Relaxed point defects in AgHg2InS4 (I-4)

Each is one defect in a periodic cell, named by the atoms that it adds and removes. Nearby atoms may have rearranged, and its site needn't be the most stable one. Unless it was free, the lattice is the bulk crystal's, which may come from another functional.

One S vacancy (Ag6Hg12In6S23, charge +2), relaxed in r2SCAN+rVV10:
47
Lattice="2.9122 -8.7365 -5.8712 2.9122 8.7365 -5.8712 8.7365 -2.9122 5.8712" pbc="T T T"
Hg 5.883 -2.823 -8.69
S 10.111 -1.372 -7.357
S 7.367 1.511 -7.405
S 7.38 -4.401 -7.29
S 4.308 -1.439 -7.29
S 4.375 4.42 -7.344
Hg 5.908 0.076 -6.018
Hg 5.752 -5.844 -5.901
Ag 8.783 -2.859 -5.863
Ag 3.076 2.92 -5.85
Ag 2.912 -2.922 -5.834
S 7.245 4.345 -4.476
S 7.247 -7.284 -4.411
S 4.404 -4.31 -4.393
S 10.216 -4.271 -4.35
S 7.182 -1.522 -4.448
S 13.068 -1.539 -4.402
S 4.371 1.343 -4.376
S 10.182 1.48 -4.41
S 4.383 7.326 -4.421
In 5.368 3.285 -3.395
Hg 9.038 -0.434 -3.292
In 5.799 -8.708 -2.979
Hg 2.88 -5.817 -3.019
Hg 8.741 -5.851 -2.938
In 5.831 -2.945 -2.925
In 11.682 -2.893 -2.863
Hg 2.723 -0.031 -2.888
In 11.623 2.837 -2.918
Hg 8.63 5.886 -2.927
S 4.515 -1.343 -1.573
S 10.128 4.28 -1.56
S 10.27 -7.265 -1.48
S 7.244 -4.352 -1.487
S 10.296 -1.442 -1.398
S 1.324 1.46 -1.427
Hg 2.989 -2.742 -0.14
Hg 8.795 -8.72 -0.037
Ag 5.85 -5.818 -0.015
Hg 8.768 -2.981 -0.031
Ag 11.54 5.715 -0.049
Ag 5.578 -0.346 0.397
Hg 9.135 3.194 0.425
S 10.133 -4.486 1.496
S 7.39 -1.486 1.52
S 10.289 1.341 1.556
In 8.72 0.01 2.958

One S vacancy (Ag6Hg12In6S23, charge -2), relaxed in r2SCAN+rVV10:
47
Lattice="2.9122 -8.7365 -5.8712 2.9122 8.7365 -5.8712 8.7365 -2.9122 5.8712" pbc="T T T"
Hg 6.026 -3.064 -8.827
S 4.341 -1.449 -7.458
S 10.176 -1.452 -7.361
S 4.398 4.482 -7.368
S 7.366 1.419 -7.318
Hg 5.963 -5.848 -5.887
Ag 2.952 -2.888 -5.911
Hg 5.78 -0.126 -5.852
Ag 8.796 -2.93 -5.789
Hg 11.558 0.034 -5.78
Ag 8.785 2.895 -5.81
S 4.29 1.57 -4.592
S 7.291 4.444 -4.45
S 7.384 -7.368 -4.384
S 10.354 -4.363 -4.43
S 4.467 -4.317 -4.422
S 13.104 -1.494 -4.373
S 7.352 -1.445 -4.355
S 4.406 7.4 -4.377
S 10.158 1.47 -4.248
In 6.005 2.727 -3.141
In 5.916 -2.899 -2.979
Hg 2.911 0.114 -3.028
In 5.89 -8.71 -2.921
Hg 2.959 -5.827 -2.917
Hg 8.835 -5.708 -2.934
In 11.584 -2.848 -2.924
In 11.6 2.958 -2.907
Hg 8.894 5.691 -2.809
Hg 7.889 0.773 -2.746
S 10.052 -1.307 -1.709
S 4.548 -1.341 -1.564
S 4.68 4.182 -1.512
S 10.235 -7.34 -1.44
S 7.252 -4.326 -1.449
S 1.41 1.421 -1.385
S 10.081 4.061 -1.315
Ag 11.477 0.098 -0.192
Hg 8.878 -2.774 -0.058
Ag 6.051 0.045 -0.118
Ag 11.479 5.7 -0.063
Hg 2.992 -2.74 -0.04
Hg 7.98 1.994 0.014
S 10.166 -4.416 1.478
S 7.356 -1.448 1.568
S 10.206 1.426 1.566
In 8.807 0 2.999

One S vacancy (Ag6Hg12In6S23, charge -1, atomic moments summing to 0.7 μB), relaxed in r2SCAN+rVV10:
47
Lattice="2.9122 -8.7365 -5.8712 2.9122 8.7365 -5.8712 8.7365 -2.9122 5.8712" pbc="T T T"
Hg 5.907 -2.991 -8.818
S 7.499 -4.497 -7.381
S 4.316 -1.446 -7.404
S 10.155 -1.445 -7.368
S 7.392 1.423 -7.389
S 4.385 4.464 -7.348
Hg 5.911 -5.845 -5.882
Hg 5.861 -0.073 -5.899
Ag 8.734 -2.887 -5.81
Hg 11.513 0.029 -5.757
Ag 8.785 2.873 -5.833
S 7.412 -7.387 -4.473
S 10.285 -4.39 -4.468
S 4.342 1.518 -4.51
S 4.466 -4.298 -4.396
S 13.077 -1.508 -4.384
S 7.274 4.346 -4.411
S 4.401 7.361 -4.403
S 7.364 -1.382 -4.293
S 10.081 1.439 -4.203
In 5.906 -8.728 -2.992
In 5.912 -2.877 -2.951
In 11.583 -2.898 -2.952
Hg 2.939 0.024 -2.97
In 5.959 2.726 -3.016
Hg 2.927 -5.823 -2.942
Hg 8.789 -5.767 -2.93
In 11.568 2.913 -2.888
Hg 8.002 0.636 -2.556
S 10.086 -1.366 -1.671
S 7.256 -4.342 -1.455
S 4.601 -1.33 -1.473
S 10.209 -7.351 -1.429
S 1.395 1.419 -1.417
S 10.057 4.142 -1.362
Ag 6.249 0.301 -0.266
Ag 11.559 0.001 -0.164
Hg 8.286 2.293 -0.133
Ag 11.51 5.717 -0.058
Ag 11.652 -5.829 -0.011
Hg 3.016 -2.787 -0.032
Hg 8.877 -2.835 -0.028
S 10.142 -4.445 1.523
S 7.316 -1.385 1.471
S 10.189 1.364 1.523
Hg 5.92 -2.961 2.97
In 8.755 -0.023 2.99

One Ag vacancy (Ag5Hg12In6S24, charge -1), relaxed in r2SCAN+rVV10:
47
Lattice="2.9122 -8.7365 -5.8712 2.9122 8.7365 -5.8712 8.7365 -2.9122 5.8712" pbc="T T T"
Hg 5.892 -2.843 -8.888
Hg 5.76 2.831 -8.892
In 8.716 -0.041 -8.83
S 7.297 -4.406 -7.35
S 4.307 -1.449 -7.357
S 10.154 -1.44 -7.371
S 7.349 1.436 -7.357
S 4.357 4.388 -7.367
Hg 5.732 -5.931 -5.979
Ag 2.915 -2.95 -5.878
Ag 8.74 -2.923 -5.891
Hg 5.817 0.006 -5.896
Ag 2.926 2.935 -5.866
Hg 11.72 -0.101 -5.794
Hg 5.741 5.918 -5.8
S 13.188 -1.679 -4.489
S 4.276 7.494 -4.49
S 7.23 -7.326 -4.394
S 4.401 -4.353 -4.394
S 10.231 -4.324 -4.393
S 7.248 -1.517 -4.389
S 4.381 1.493 -4.363
S 10.241 1.508 -4.397
S 7.244 4.348 -4.381
Hg 8.744 -5.843 -2.953
In 11.677 -2.895 -2.96
In 5.799 -2.925 -2.939
Hg 8.736 0.004 -2.945
Hg 2.822 0.059 -2.864
In 5.823 2.92 -2.931
In 11.637 2.928 -2.9
Hg 8.825 5.735 -2.864
S 10.226 -7.333 -1.478
S 7.238 -4.336 -1.488
S 4.407 -1.48 -1.49
S 10.261 -1.479 -1.484
S 7.251 1.512 -1.464
S 1.217 1.347 -1.384
S 10.432 4.458 -1.373
Hg 8.84 2.998 -0.073
Ag 5.822 -5.806 0.006
Hg 8.74 -2.908 0.026
Ag 5.811 0.01 -0.012
S 10.18 -4.439 1.483
S 7.29 -1.393 1.486
S 10.16 1.409 1.505
In 8.761 -0.029 2.962

One Hg vacancy (Ag6Hg11In6S24, charge -2), relaxed in r2SCAN+rVV10:
47
Lattice="2.9122 -8.7365 -5.8712 2.9122 8.7365 -5.8712 8.7365 -2.9122 5.8712" pbc="T T T"
Ag 5.837 0.008 -11.698
In 8.682 0.05 -8.759
Hg 5.692 -2.773 -8.677
Hg 6 2.795 -8.698
S 7.347 -4.362 -7.381
S 10.139 -1.427 -7.357
S 4.321 4.35 -7.379
S 4.442 -1.212 -7.209
S 7.186 1.195 -7.218
Ag 2.986 -2.803 -5.97
Ag 8.629 2.793 -5.992
Hg 5.816 -5.767 -5.89
Hg 5.816 5.797 -5.885
Ag 8.633 -2.808 -5.794
Hg 11.632 0.009 -5.838
Ag 3.018 2.845 -5.767
S 7.032 -1.378 -4.531
S 4.599 1.379 -4.533
S 7.242 -7.338 -4.396
S 4.355 -4.305 -4.378
S 10.213 -4.267 -4.394
S 13.076 -1.487 -4.365
S 10.176 1.523 -4.374
S 7.267 4.282 -4.396
S 4.415 7.307 -4.373
Hg 8.625 -0.168 -3.07
Hg 3.052 0.117 -3.066
Hg 8.734 -5.811 -2.954
In 5.873 -2.869 -2.995
In 5.753 2.864 -2.988
In 11.702 -2.945 -2.872
In 11.657 2.892 -2.935
Hg 8.715 5.808 -2.947
S 10.264 -7.293 -1.473
S 7.198 -4.354 -1.47
S 4.408 -1.505 -1.499
S 10.255 -1.431 -1.49
S 1.423 1.457 -1.499
S 7.244 1.493 -1.518
S 10.264 4.346 -1.47
Ag 5.824 0.003 -0.053
Hg 8.782 -2.92 -0.031
Hg 8.715 2.892 0.007
S 10.184 -4.418 1.507
S 7.311 -1.398 1.477
S 10.203 1.413 1.496
In 8.754 0 2.936

One Hg vacancy (Ag6Hg11In6S24, charge -1, atomic moments summing to 0.7 μB), relaxed in r2SCAN+rVV10:
47
Lattice="2.9122 -8.7365 -5.8712 2.9122 8.7365 -5.8712 8.7365 -2.9122 5.8712" pbc="T T T"
Ag 5.835 0.009 -11.697
In 8.685 0.04 -8.761
Hg 5.705 -2.765 -8.697
Hg 5.999 2.782 -8.713
S 7.341 -4.351 -7.376
S 10.151 -1.43 -7.357
S 4.329 4.34 -7.382
S 4.436 -1.226 -7.22
S 7.184 1.191 -7.22
Ag 2.99 -2.805 -5.959
Ag 8.625 2.791 -5.998
Hg 5.819 -5.775 -5.885
Hg 5.81 5.798 -5.892
Ag 8.657 -2.817 -5.806
Hg 11.638 0.02 -5.845
Ag 2.997 2.855 -5.779
S 7.065 -1.395 -4.525
S 4.564 1.402 -4.514
S 7.243 -7.34 -4.394
S 4.355 -4.307 -4.385
S 10.201 -4.267 -4.391
S 13.075 -1.483 -4.372
S 10.171 1.521 -4.379
S 7.275 4.288 -4.405
S 4.417 7.308 -4.381
Hg 8.637 -0.144 -3.054
In 5.855 -2.878 -2.984
Hg 3.026 0.101 -3.043
In 5.778 2.885 -2.978
Hg 8.721 -5.821 -2.947
In 11.702 -2.933 -2.881
In 11.655 2.885 -2.934
Hg 8.727 5.801 -2.946
S 10.275 -7.278 -1.477
S 7.193 -4.352 -1.472
S 4.409 -1.495 -1.502
S 10.247 -1.437 -1.485
S 1.426 1.459 -1.495
S 7.239 1.487 -1.51
S 10.27 4.344 -1.467
Hg 8.768 -2.926 -0.013
Ag 5.819 0.002 -0.043
Hg 8.719 2.903 -0.002
S 10.186 -4.424 1.501
S 7.306 -1.395 1.477
S 10.212 1.411 1.493
In 8.752 -0.005 2.939

One In vacancy (Ag6Hg12In5S24, charge -3), relaxed in r2SCAN+rVV10:
47
Lattice="2.9122 -8.7365 -5.8712 2.9122 8.7365 -5.8712 8.7365 -2.9122 5.8712" pbc="T T T"
In 8.733 -0.009 -8.804
Hg 5.801 2.886 -8.704
Hg 6.069 -2.973 -8.643
S 10.18 -1.458 -7.404
S 4.354 -1.428 -7.4
S 7.353 1.403 -7.304
S 4.315 4.427 -7.3
Hg 5.919 -5.63 -5.979
Ag 8.667 -2.996 -6.035
Ag 2.944 -2.881 -5.871
Ag 14.538 -2.934 -5.858
Hg 11.551 0.025 -5.88
Ag 2.983 2.832 -5.757
Hg 5.622 0.102 -5.748
Ag 8.633 3.022 -5.747
S 10.242 -4.32 -4.452
S 7.226 -7.336 -4.415
S 4.372 -4.344 -4.352
S 7.27 -1.549 -4.448
S 13.058 -1.483 -4.383
S 4.423 7.33 -4.416
S 10.185 1.514 -4.349
S 4.581 1.694 -4.223
S 7.042 4.147 -4.21
Hg 2.972 0.228 -3.112
Hg 8.695 5.598 -3.144
Hg 8.733 -5.807 -3.025
In 5.823 -2.882 -2.95
In 11.626 -2.935 -2.959
In 11.644 2.909 -2.904
Hg 8.508 0.048 -2.798
S 7.059 1.651 -1.649
S 4.586 4.14 -1.643
S 10.238 -7.286 -1.48
S 7.203 -4.356 -1.476
S 4.385 -1.442 -1.541
S 10.262 -1.446 -1.499
S 1.385 1.49 -1.443
S 10.224 4.314 -1.449
Ag 5.891 0.074 -0.118
Hg 8.671 2.605 -0.097
Hg 8.744 -2.888 -0.017
Hg 3.187 -2.987 0.081
S 10.167 -4.4 1.508
S 7.277 -1.388 1.49
S 10.202 1.437 1.549
In 8.749 -0.001 2.946

One In vacancy (Ag6Hg12In5S24, charge -2, atomic moments summing to 0.7 μB), relaxed in r2SCAN+rVV10:
47
Lattice="2.9122 -8.7365 -5.8712 2.9122 8.7365 -5.8712 8.7365 -2.9122 5.8712" pbc="T T T"
In 8.72 -0.021 -8.815
Hg 6.026 -2.971 -8.727
Hg 5.816 2.901 -8.733
S 7.513 -4.459 -7.431
S 4.357 -1.44 -7.398
S 10.188 -1.448 -7.402
S 7.348 1.402 -7.314
S 4.328 4.407 -7.296
Hg 5.922 -5.678 -6.02
Ag 2.945 -2.879 -5.852
Ag 8.722 -2.925 -5.921
Hg 11.578 0.036 -5.881
Ag 14.546 -2.942 -5.849
Hg 5.608 0.127 -5.78
Ag 2.984 2.831 -5.751
Ag 8.617 3.013 -5.762
S 7.245 -1.513 -4.457
S 7.215 -7.332 -4.415
S 4.396 -4.35 -4.381
S 10.256 -4.328 -4.434
S 13.069 -1.482 -4.391
S 10.183 1.525 -4.356
S 4.449 7.3 -4.446
S 4.568 1.691 -4.213
S 7.046 4.126 -4.184
Hg 2.941 0.214 -3.132
Hg 8.674 5.608 -3.113
Hg 8.72 -5.812 -3.008
In 5.816 -2.885 -2.956
In 11.648 -2.927 -2.955
In 11.65 2.904 -2.886
Hg 8.58 0.056 -2.825
S 4.378 -1.438 -1.552
S 7.033 1.561 -1.626
S 10.243 -7.271 -1.48
S 7.196 -4.347 -1.479
S 10.266 -1.453 -1.492
S 1.385 1.484 -1.453
S 10.222 4.312 -1.44
Ag 5.852 0.037 -0.058
Hg 8.639 2.64 -0.136
Hg 8.729 -2.89 -0.009
Hg 3.236 -3.032 0.054
S 10.153 -4.411 1.503
S 7.273 -1.398 1.503
S 10.185 1.429 1.515
In 8.74 0.005 2.949

One interstitial S atom (Ag6Hg12In6S25, charge -2), relaxed in r2SCAN+rVV10:
49
Lattice="2.9122 -8.7365 -5.8712 2.9122 8.7365 -5.8712 8.7365 -2.9122 5.8712" pbc="T T T"
Hg 5.821 2.894 -8.775
Hg 5.535 -2.679 -8.625
S 4.304 4.517 -7.456
S 10.134 -1.397 -7.313
S 7.323 1.429 -7.3
S 4.217 -1.212 -7.224
S 7.385 -4.062 -7.1
Hg 5.981 -5.777 -5.989
Ag 2.98 -2.911 -5.795
Ag 14.451 -2.9 -5.841
Ag 9.177 -3.065 -5.685
Hg 6.072 -0.137 -5.686
S 4.235 1.281 -4.738
S 6.859 4.226 -4.596
S 4.427 -4.377 -4.359
S 10.14 1.458 -4.366
S 7.281 -7.296 -4.313
S 10.594 -4.479 -4.325
S 7.439 -1.676 -4.329
S 13.014 -1.462 -4.337
S 4.354 7.418 -4.33
S 2.57 3.912 -3.909
In 5.011 3.15 -3.208
Hg 9.011 -5.916 -3.019
Hg 2.93 -0.048 -3.014
Hg 8.236 5.524 -3.044
In 5.831 -8.695 -2.901
In 5.895 -3.035 -2.911
In 11.492 -2.759 -2.858
Hg 8.179 0.335 -2.862
S 6.721 1.971 -1.822
S 9.906 -1.373 -1.598
S 10.467 -7.377 -1.452
S 7.328 -4.455 -1.5
S 4.555 -1.447 -1.521
S 10.203 4.334 -1.514
S 1.51 1.368 -1.38
Ag 11.517 0.022 -0.384
Hg 9.31 2.555 -0.203
Hg 8.781 -8.634 -0.063
Hg 2.83 -2.652 -0.105
Ag 5.82 0.16 -0.089
Ag 5.819 -5.75 0.056
Hg 8.468 -2.72 0.051
S 8.203 0.684 0.694
S 10.126 -4.389 1.381
S 7.255 -1.85 2.006
In 8.691 -5.769 2.794
In 9.006 -0.067 2.887

One interstitial S atom (Ag6Hg12In6S25, charge -1, atomic moments summing to 0.8 μB), loosely relaxed in r2SCAN+rVV10:
49
Lattice="2.9122 -8.7365 -5.8712 2.9122 8.7365 -5.8712 8.7365 -2.9122 5.8712" pbc="T T T"
Hg 5.731 2.964 -8.719
Hg 5.893 -2.567 -8.574
S 7.302 1.439 -7.356
S 10.109 -1.354 -7.326
S 4.225 -1.337 -7.253
S 4.161 4.413 -7.311
S 7.423 -4.169 -7.045
Hg 5.88 -5.827 -5.934
Ag 2.923 -2.971 -5.824
Ag 14.493 -2.929 -5.824
Hg 5.972 -0.072 -5.764
Ag 8.669 2.933 -5.814
Ag 9.068 -2.916 -5.677
S 4.194 1.337 -4.721
S 6.918 4.203 -4.477
S 7.344 -7.373 -4.449
S 10.416 -4.464 -4.353
S 7.325 -1.623 -4.357
S 13.06 -1.465 -4.377
S 10.171 1.477 -4.397
S 4.437 7.41 -4.388
S 4.384 -4.377 -4.331
S 2.544 3.93 -3.7
In 5.09 3.073 -3.129
In 5.854 -8.639 -2.955
Hg 8.759 -5.834 -2.99
Hg 8.305 5.687 -3.044
In 5.815 -2.959 -2.906
In 11.626 -2.872 -2.938
Hg 2.972 -0.009 -2.945
Hg 8.368 0.262 -2.931
S 6.757 1.766 -1.775
S 10.033 -1.497 -1.696
S 10.365 -7.324 -1.56
S 10.197 4.468 -1.589
S 7.226 -4.412 -1.472
S 4.527 -1.416 -1.431
S 1.42 1.378 -1.413
Hg 8.944 2.924 -0.232
Hg 8.81 -8.659 -0.067
Hg 2.874 -2.83 -0.132
Ag 11.177 0.054 -0.099
Hg 8.689 -2.875 0.02
Ag 6.217 -0.012 0.004
S 8.692 0.633 0.452
S 10.16 -4.439 1.479
S 7.195 -1.693 1.724
In 8.672 -5.803 2.885
In 8.921 -0.022 2.87

One interstitial Ag atom (Ag7Hg12In6S24, charge +1), relaxed in r2SCAN+rVV10:
49
Lattice="2.9122 -8.7365 -5.8712 2.9122 8.7365 -5.8712 8.7365 -2.9122 5.8712" pbc="T T T"
Hg 5.829 -2.846 -8.799
S 7.32 -4.356 -7.385
S 4.305 -1.384 -7.382
S 9.924 -1.289 -7.286
S 7.24 1.532 -7.323
S 4.397 4.417 -7.285
Hg 5.801 -5.726 -5.882
Ag 8.71 -2.978 -5.855
Hg 5.829 -0.007 -5.873
S 6.942 4.252 -4.571
S 7.2 -7.285 -4.409
S 4.364 -4.254 -4.401
S 10.22 -4.286 -4.389
S 7.258 -1.508 -4.407
S 13 -1.388 -4.408
S 4.295 1.451 -4.443
S 4.295 7.458 -4.41
S 10.173 1.57 -4.348
Hg 2.898 -5.777 -2.978
Hg 8.735 -5.833 -2.973
In 11.654 -2.859 -2.958
In 5.658 2.825 -2.953
Hg 8.701 4.639 -3.038
In 5.683 -8.595 -2.939
In 5.814 -2.887 -2.949
Hg 2.863 0.005 -2.921
Hg 8.691 -0.002 -2.939
In 11.735 2.822 -2.913
S 10.271 -7.278 -1.518
S 7.186 -4.37 -1.515
S 10.234 -1.457 -1.501
S 4.513 -1.364 -1.492
S 1.423 1.521 -1.468
S 7.205 1.539 -1.517
S 10.361 4.263 -1.377
Hg 8.863 -3.109 -0.15
Ag 11.657 -5.783 -0.057
Hg 2.828 -2.565 -0.117
Ag 11.657 0.004 -0.075
Ag 11.569 -11.465 -0.003
Hg 8.668 -8.627 -0.044
Ag 5.808 -5.793 0.011
Ag 5.877 0.063 0.1
Hg 8.672 2.822 0.121
S 7.577 -1.338 1.311
S 10.188 -4.459 1.511
S 10.274 1.438 1.464
Ag 5.761 -1.303 2.793
In 8.837 0.054 2.91

One interstitial Hg atom (Ag6Hg13In6S24, charge +2), relaxed in r2SCAN+rVV10:
49
Lattice="2.9122 -8.7365 -5.8712 2.9122 8.7365 -5.8712 8.7365 -2.9122 5.8712" pbc="T T T"
Ag 5.708 -0.101 -11.483
In 8.696 -0.049 -8.743
Hg 5.847 2.839 -8.739
Hg 6.027 -2.876 -8.572
S 4.3 -1.433 -7.361
S 4.391 4.45 -7.357
S 7.271 -4.599 -7.253
S 10.149 -1.444 -7.298
S 7.332 1.392 -7.279
Ag 8.74 -3.033 -6.056
Ag 2.951 -2.977 -5.942
Hg 5.744 0.036 -5.821
Hg 11.645 0.016 -5.825
Ag 8.663 2.875 -5.773
Hg 5.646 -5.917 -5.75
S 7.169 -1.667 -4.55
S 4.165 1.517 -4.524
S 7.2 -7.363 -4.324
Hg 11.566 -5.869 -4.347
S 4.319 -4.325 -4.333
S 13.017 -1.494 -4.308
S 10.21 1.514 -4.341
S 7.175 4.299 -4.343
S 4.414 7.248 -4.342
S 9.976 -4.16 -4.147
Hg 8.76 -0.303 -3.24
In 5.599 2.866 -3.08
In 5.792 -2.935 -2.922
Hg 2.935 -0.039 -2.899
In 11.609 -2.792 -2.773
Hg 8.444 -5.925 -2.683
S 7.004 1.239 -1.754
S 10.398 4.457 -1.618
S 10.231 -7.344 -1.471
S 4.519 -1.398 -1.452
Hg 8.709 2.825 -1.514
S 10.139 -1.378 -1.413
S 7.117 -4.302 -1.339
S 1.36 1.25 -1.324
Ag 11.576 0.191 -0.163
Hg 3.007 -2.839 -0.051
Hg 8.755 -2.944 0.045
Ag 5.856 0.081 0.152
S 10.277 -4.416 1.4
S 7.339 -1.388 1.483
S 10.291 1.204 1.742
In 8.901 -5.832 2.831
Hg 5.711 -2.768 2.797
In 8.727 -0.215 3.139

One interstitial In atom (Ag6Hg12In7S24, charge +3), loosely relaxed in r2SCAN+rVV10:
49
Lattice="2.9122 -8.7365 -5.8712 2.9122 8.7365 -5.8712 8.7365 -2.9122 5.8712" pbc="T T T"
Ag 5.806 0.1 -11.646
Hg 6.351 -2.964 -8.752
In 8.727 -0.033 -8.791
S 4.367 -1.324 -7.469
S 10.227 -1.423 -7.401
S 7.258 1.411 -7.431
S 4.296 4.464 -7.318
S 7.354 -4.527 -7.17
Ag 8.793 -2.872 -5.999
Ag 8.577 2.946 -5.995
Ag 2.942 -2.951 -5.884
Ag 2.977 2.97 -5.875
Hg 5.632 -5.923 -5.839
Hg 11.347 -0.008 -5.669
Hg 6.044 0.182 -5.623
S 7.207 -7.436 -4.485
S 13.112 -1.312 -4.451
S 4.401 7.366 -4.458
S 4.417 -4.291 -4.394
S 7.351 -1.563 -4.41
S 4.326 1.51 -4.385
S 10.079 1.671 -4.379
S 7.188 4.27 -4.358
S 10.307 -4.28 -4.282
In 5.856 -2.895 -2.958
Hg 2.967 -0.148 -2.99
Hg 8.738 5.704 -2.995
Hg 8.232 -5.857 -2.94
In 11.655 -5.8 -2.891
Hg 2.895 -5.666 -2.896
In 11.691 -2.579 -2.924
Hg 8.703 0.047 -2.948
In 5.768 2.873 -2.908
S 10.22 -7.396 -1.625
S 4.468 -1.5 -1.493
S 1.457 1.312 -1.507
S 7.203 -4.279 -1.403
S 10.221 -1.326 -1.426
S 7.109 1.384 -1.437
S 10.353 4.437 -1.449
Hg 8.734 2.912 -0.47
Hg 2.986 -2.906 -0.019
Hg 8.882 -2.937 -0.03
Ag 5.821 -0.132 0.067
S 10.201 -4.483 1.431
S 7.293 -1.56 1.415
S 10.103 1.417 1.6
In 8.748 -5.801 2.921
In 8.728 -0.315 2.914

One interstitial In atom (Ag6Hg12In7S24, charge +1), relaxed in r2SCAN+rVV10:
49
Lattice="2.9122 -8.7365 -5.8712 2.9122 8.7365 -5.8712 8.7365 -2.9122 5.8712" pbc="T T T"
Hg 5.788 2.964 -8.788
Hg 5.853 -2.812 -8.735
In 8.572 0.152 -8.722
S 10.18 -1.222 -7.409
S 7.325 -4.374 -7.31
S 4.323 -1.345 -7.342
S 7.252 1.549 -7.259
S 4.455 4.51 -7.242
Ag 8.88 -2.856 -6.078
Ag 2.985 -2.839 -5.858
Hg 5.844 -5.77 -5.785
Hg 5.822 0.03 -5.77
S 6.826 3.861 -4.604
S 7.311 -1.553 -4.47
S 7.263 -7.351 -4.357
S 4.371 -4.284 -4.367
S 10.172 -4.215 -4.394
S 13.025 -1.391 -4.366
S 4.148 1.385 -4.426
S 4.326 7.438 -4.365
S 10.214 1.526 -4.29
In 5.818 -2.853 -2.977
Hg 2.642 -0.05 -2.954
Hg 8.569 4.302 -3.017
Hg 8.722 -5.79 -2.946
In 11.649 -2.852 -2.926
Hg 8.666 -0.069 -2.94
In 5.489 2.681 -2.866
In 11.723 2.847 -2.858
S 4.463 -1.301 -1.619
S 7.359 1.688 -1.561
S 10.29 -7.181 -1.481
S 7.2 -4.29 -1.501
S 10.25 -1.432 -1.481
S 1.413 1.534 -1.4
S 10.31 4.324 -1.393
Ag 5.924 0.211 -0.199
Ag 11.707 0.052 -0.124
Hg 8.757 -8.59 -0.019
Ag 5.97 -5.826 0.004
Hg 8.739 -2.914 -0.046
Hg 3.022 -2.661 0.035
Ag 11.597 -11.505 0.077
Hg 8.764 2.898 0.335
S 7.608 -1.095 1.333
S 10.075 -4.487 1.436
S 10.355 1.427 1.524
In 5.173 -1.713 1.826
In 8.86 0.133 3.026

One interstitial In atom (Ag6Hg12In7S24, charge +2, atomic moments summing to 0.7 μB), relaxed in r2SCAN+rVV10:
49
Lattice="2.9122 -8.7365 -5.8712 2.9122 8.7365 -5.8712 8.7365 -2.9122 5.8712" pbc="T T T"
Hg 5.772 -2.937 -8.768
In 8.513 0.266 -8.663
S 10.136 -1.248 -7.481
S 4.3 -1.394 -7.381
S 7.338 -4.363 -7.324
S 7.196 1.61 -7.17
S 4.462 4.449 -7.247
Ag 8.86 -2.842 -6.067
Hg 5.834 -5.797 -5.892
Ag 2.958 -2.895 -5.885
Hg 5.809 -0.097 -5.818
Ag 2.908 -8.557 -5.697
Ag 8.719 3.026 -5.731
S 4.336 1.49 -4.453
S 7.228 -7.389 -4.391
S 4.403 -4.305 -4.411
S 10.16 -4.212 -4.403
S 7.332 -1.56 -4.446
S 12.986 -1.364 -4.377
S 7.015 4.356 -4.394
S 10.204 1.556 -4.338
S 4.325 7.425 -4.266
Hg 2.913 -5.777 -2.983
Hg 8.696 -5.812 -2.998
In 5.846 -2.904 -2.984
Hg 8.704 -0.046 -2.954
Hg 2.769 0.097 -3.043
In 11.644 -2.852 -2.936
In 5.652 2.811 -2.894
In 11.771 2.814 -2.905
Hg 8.764 4.453 -2.788
S 4.52 -1.287 -1.633
S 10.264 -7.21 -1.527
S 7.168 -4.379 -1.501
S 10.241 -1.444 -1.468
S 7.376 1.66 -1.543
S 1.391 1.48 -1.431
S 10.492 4.209 -1.23
Hg 2.75 -2.408 -0.235
Ag 6.065 0.113 -0.153
Hg 8.722 -8.573 -0.06
Hg 8.812 -3.056 -0.15
Ag 11.691 0.026 -0.105
Hg 8.719 2.86 0.374
S 7.45 -1.44 1.449
S 10.167 -4.462 1.471
S 10.251 1.301 1.524
In 4.952 -1.594 1.789
In 8.731 0 2.999

S in place of one Ag atom (Ag5Hg12In6S25, charge +3), loosely relaxed in r2SCAN+rVV10:
48
Lattice="2.9122 -8.7365 -5.8712 2.9122 8.7365 -5.8712 8.7365 -2.9122 5.8712" pbc="T T T"
Hg 5.876 -2.864 -8.814
In 8.707 -0.079 -8.814
S 7.166 -4.584 -7.38
S 4.344 -1.415 -7.407
S 7.306 1.408 -7.409
S 4.3 4.328 -7.365
S 10.076 -1.417 -7.22
Ag 8.507 -3.005 -6.041
Hg 5.794 0.04 -5.868
Ag 8.757 2.792 -5.922
Hg 5.946 5.577 -5.882
Hg 6.051 -5.756 -5.472
S 13.079 -1.525 -4.775
S 10.125 -4.253 -4.492
S 4.365 -4.216 -4.46
S 7.366 -7.492 -4.352
S 7.239 -1.523 -4.432
S 4.398 1.545 -4.358
S 4.569 7.113 -4.372
S 7.373 4.206 -4.319
S 10.226 1.645 -4.213
In 11.693 -3.005 -3.064
Hg 3.229 -0.278 -3.13
Hg 8.743 -5.783 -2.959
Hg 8.755 -0.116 -3.02
Hg 3.064 -5.711 -2.902
In 5.857 -2.906 -2.911
In 5.872 2.878 -2.859
S 10.418 -1.459 -1.606
S 7.221 -4.379 -1.473
S 7.426 1.513 -1.515
S 10.279 -7.2 -1.45
S 4.476 -1.524 -1.383
S 10.226 4.647 -1.305
S 1.001 1.271 -1.208
Hg 8.469 -8.35 -0.164
Hg 8.795 -2.826 -0.237
S 11.457 -11.559 -0.109
Ag 5.971 0.065 -0.145
Ag 11.602 -5.632 0.015
Ag 11.613 0.001 0.039
Hg 8.608 2.693 0.356
S 7.31 -1.455 1.405
S 10.109 -4.26 1.505
S 10.195 1.268 1.639
Hg 5.579 -2.643 2.772
In 8.845 -5.696 3.03
In 8.545 -0.034 2.952
